Relaxed structures: P63/mmc NbSe2(0001) on Fm-3m Pt(111)

12 cells of NbSe2(0001) on 19 of Pt(111), with [1-100] along [2-53]; the film is strained by +1.0% and +1.0% in the plane and −0.6% along its normal. The learned potential PET-MAD placed the film on the substrate, for up to three pairs of terminations. DFT then relaxed up to 6 Å on each side of the interface, with the rest of the substrate held and the rest of the film rigid, and the same atoms of each slab alone.

The interface (24 Nb, 114 Pt and 48 Se atoms), relaxed in r2SCAN+rVV10:
186
Lattice="-1.3914 -12.0496 0 9.7396 -7.2298 0 0 0 38.4" pbc="T T F"
Pt 5.567 -16.062 7.592
Pt 8.35 -16.062 7.592
Pt 1.393 -13.652 7.592
Pt 4.176 -13.652 7.592
Pt 6.959 -13.652 7.592
Pt 0.002 -11.242 7.592
Pt 2.785 -11.242 7.592
Pt 5.567 -11.242 7.592
Pt 8.35 -11.242 7.592
Pt 1.393 -8.832 7.592
Pt 4.176 -8.832 7.592
Pt 6.959 -8.832 7.592
Pt 0.002 -6.422 7.592
Pt 2.785 -6.422 7.592
Pt 5.567 -6.422 7.592
Pt 8.35 -6.422 7.592
Pt 1.393 -4.012 7.592
Pt 4.176 -4.012 7.592
Pt 0.002 -1.602 7.592
Pt 8.349 -17.672 9.883
Pt 4.175 -15.263 9.883
Pt 6.958 -15.263 9.883
Pt 0.001 -12.853 9.883
Pt 2.784 -12.853 9.883
Pt 5.566 -12.853 9.883
Pt 8.349 -12.853 9.883
Pt 1.392 -10.443 9.883
Pt 4.175 -10.443 9.883
Pt 6.958 -10.443 9.883
Pt 0.001 -8.033 9.883
Pt 2.784 -8.033 9.883
Pt 5.566 -8.033 9.883
Pt 8.349 -8.033 9.883
Pt 1.392 -5.623 9.883
Pt 4.175 -5.623 9.883
Pt 6.958 -5.623 9.883
Pt 0.001 -3.213 9.883
Pt 2.784 -3.213 9.883
Pt 6.957 -16.869 12.134
Pt 2.783 -14.46 12.134
Pt 5.566 -14.46 12.134
Pt 8.348 -14.46 12.134
Pt 1.391 -12.05 12.134
Pt 4.174 -12.05 12.134
Pt 6.957 -12.05 12.134
Pt 0 -9.64 12.134
Pt 2.783 -9.64 12.134
Pt 5.566 -9.64 12.134
Pt 8.348 -9.64 12.134
Pt 1.391 -7.23 12.134
Pt 4.174 -7.23 12.134
Pt 6.957 -7.23 12.134
Pt 0 -4.82 12.134
Pt 2.783 -4.82 12.134
Pt 5.566 -4.82 12.134
Pt 1.391 -2.41 12.134
Pt 0 0 12.134
Pt 8.34 -16.061 14.341
Pt 8.364 -11.234 14.339
Pt 6.973 -8.853 14.344
Pt 2.786 -6.454 14.341
Pt 0.004 -6.429 14.317
Pt 5.546 -6.443 14.341
Pt 8.355 -6.406 14.342
Pt 5.515 -16.049 14.37
Pt 6.921 -13.648 14.37
Pt 0.042 -11.25 14.42
Pt 5.551 -11.283 14.415
Pt 1.411 -8.884 14.379
Pt 4.185 -8.904 14.377
Pt 1.422 -3.988 14.375
Pt 4.157 -3.997 14.413
Pt 0.047 -1.57 14.375
Pt 4.15 -13.66 14.474
Pt 1.413 -13.643 14.477
Pt 2.796 -11.283 14.479
Pt 8.344 -12.86 16.525
Pt 0.018 -8.043 16.534
Pt 1.395 -5.62 16.53
Pt 6.917 -5.622 16.545
Pt 8.378 -17.645 16.598
Pt 6.913 -15.274 16.565
Pt 6.977 -10.479 16.599
Pt 2.821 -8.084 16.581
Pt 5.589 -8.084 16.556
Pt 8.38 -7.993 16.551
Pt 4.142 -5.632 16.592
Pt 0.022 -3.165 16.573
Pt 4.128 -15.295 16.758
Pt 5.558 -12.902 16.757
Pt 0.014 -12.805 16.772
Pt 4.226 -10.485 16.776
Pt 1.439 -10.443 16.771
Pt 2.763 -3.193 16.761
Pt 2.792 -12.864 16.852
Pt 6.968 -16.867 18.8
Pt 8.37 -14.471 18.764
Pt 8.362 -9.626 18.802
Pt 1.406 -7.208 18.781
Pt 4.186 -7.231 18.809
Pt 6.97 -7.224 18.773
Pt -0.012 -4.818 18.762
Pt 7.025 -12.11 18.938
Pt 8.336 -19.202 18.984
Pt 5.591 -14.55 19.036
Pt 5.653 -9.652 18.986
Pt 0.045 -9.551 18.964
Pt 5.527 -4.873 18.965
Pt 2.7 -4.83 18.952
Pt 1.317 -2.379 19.048
Pt 2.738 -14.49 19.121
Pt 4.238 -12.085 19.119
Pt 1.405 -11.991 19.119
Pt 2.867 -9.583 19.054
Se 8.041 -12.446 21.234
Se 5.37 -5.969 21.243
Se 1.948 -5.613 21.245
Se 7.517 -18.594 21.278
Se 6.641 -9.299 21.276
Se -0.206 -8.574 21.271
Se 5.997 -15.201 21.374
Se 3.195 -8.956 21.395
Se 0.578 -2.45 21.387
Se 2.598 -14.827 21.496
Se 4.574 -12.089 21.493
Se 1.212 -11.746 21.492
Nb 0.002 -6.442 22.838
Nb 7.676 -16.531 22.897
Nb 8.338 -10.514 22.905
Nb 6.96 -7.249 22.854
Nb 3.513 -6.823 22.899
Nb 4.198 -16.14 23.023
Nb 6.326 -13.239 23.028
Nb -0.687 -12.488 23.047
Nb 4.895 -10.07 23.04
Nb 1.354 -9.688 23.049
Nb 2.114 -3.714 23.032
Nb 2.791 -12.878 23.184
Se 7.382 -18.495 24.568
Se 6.084 -15.303 24.588
Se 8.207 -12.476 24.583
Se 6.788 -9.237 24.558
Se 3.25 -8.825 24.598
Se -0.274 -8.41 24.556
Se 5.357 -6.113 24.58
Se 1.845 -5.74 24.564
Se 0.451 -2.489 24.599
Se 2.57 -14.96 24.695
Se 4.706 -12.062 24.708
Se 1.124 -11.662 24.729
Se 5.812 -17.313 27.611
Se 7.899 -14.502 27.611
Se 4.42 -14.1 27.611
Se 0.942 -13.699 27.611
Se 6.507 -11.289 27.611
Se 3.029 -10.887 27.611
Se -0.449 -10.485 27.611
Se 8.594 -8.477 27.611
Se 5.116 -8.075 27.611
Se 1.638 -7.674 27.611
Se 3.725 -4.862 27.611
Se 0.246 -4.46 27.611
Nb 7.668 -16.509 29.247
Nb 4.19 -16.108 29.247
Nb 6.277 -13.296 29.247
Nb 2.798 -12.895 29.247
Nb -0.68 -12.493 29.247
Nb 8.364 -10.485 29.247
Nb 4.885 -10.083 29.247
Nb 1.407 -9.681 29.247
Nb 6.972 -7.271 29.247
Nb 3.494 -6.87 29.247
Nb 0.016 -6.468 29.247
Nb 2.103 -3.656 29.247
Se 5.813 -17.312 30.902
Se 7.9 -14.501 30.902
Se 4.422 -14.099 30.902
Se 0.943 -13.697 30.902
Se 6.509 -11.287 30.902
Se 3.03 -10.886 30.902
Se -0.448 -10.484 30.902
Se 8.596 -8.476 30.902
Se 5.117 -8.074 30.902
Se 1.639 -7.672 30.902
Se 3.726 -4.861 30.902
Se 0.248 -4.459 30.902

The strained slab of P63/mmc NbSe2(0001) alone (24 Nb and 48 Se atoms), relaxed in r2SCAN+rVV10:
72
Lattice="-1.3914 -12.0496 0 9.7396 -7.2298 0 0 0 23.04" pbc="T T F"
Se 7.435 -18.518 6.76
Se 6.044 -15.305 6.76
Se 2.565 -14.903 6.76
Se 8.131 -12.493 6.76
Se 4.652 -12.092 6.76
Se 1.174 -11.69 6.76
Se 6.739 -9.28 6.76
Se 3.261 -8.878 6.76
Se -0.218 -8.477 6.76
Se 5.348 -6.067 6.76
Se 1.869 -5.665 6.76
Se 0.478 -2.452 6.76
Nb 7.667 -16.51 8.416
Nb 4.189 -16.109 8.416
Nb 6.276 -13.297 8.416
Nb 2.797 -12.895 8.416
Nb -0.681 -12.494 8.416
Nb 8.363 -10.485 8.416
Nb 4.884 -10.084 8.416
Nb 1.406 -9.682 8.416
Nb 6.971 -7.272 8.416
Nb 3.493 -6.87 8.416
Nb 0.014 -6.469 8.416
Nb 2.101 -3.657 8.416
Se 7.434 -18.52 10.05
Se 6.043 -15.307 10.05
Se 2.564 -14.905 10.05
Se 8.13 -12.495 10.05
Se 4.651 -12.094 10.05
Se 1.173 -11.692 10.05
Se 6.738 -9.282 10.05
Se 3.26 -8.881 10.05
Se -0.218 -8.479 10.05
Se 5.347 -6.069 10.05
Se 1.869 -5.667 10.05
Se 0.477 -2.454 10.05
Se 5.804 -17.312 12.989
Se 7.891 -14.5 12.989
Se 4.412 -14.099 12.989
Se 0.934 -13.697 12.989
Se 6.499 -11.287 12.989
Se 3.021 -10.885 12.989
Se -0.457 -10.484 12.989
Se 8.586 -8.475 12.989
Se 5.108 -8.074 12.989
Se 1.63 -7.672 12.989
Se 3.717 -4.861 12.989
Se 0.238 -4.459 12.989
Nb 7.66 -16.508 14.625
Nb 4.182 -16.106 14.625
Nb 6.269 -13.295 14.625
Nb 2.79 -12.893 14.625
Nb -0.688 -12.491 14.625
Nb 8.356 -10.483 14.625
Nb 4.877 -10.082 14.625
Nb 1.399 -9.68 14.625
Nb 6.965 -7.27 14.625
Nb 3.486 -6.868 14.625
Nb 0.008 -6.467 14.625
Nb 2.095 -3.655 14.625
Se 5.805 -17.311 16.28
Se 7.892 -14.499 16.28
Se 4.414 -14.097 16.28
Se 0.935 -13.696 16.28
Se 6.501 -11.286 16.28
Se 3.023 -10.884 16.28
Se -0.456 -10.483 16.28
Se 8.588 -8.474 16.28
Se 5.11 -8.073 16.28
Se 1.631 -7.671 16.28
Se 3.718 -4.859 16.28
Se 0.24 -4.458 16.28
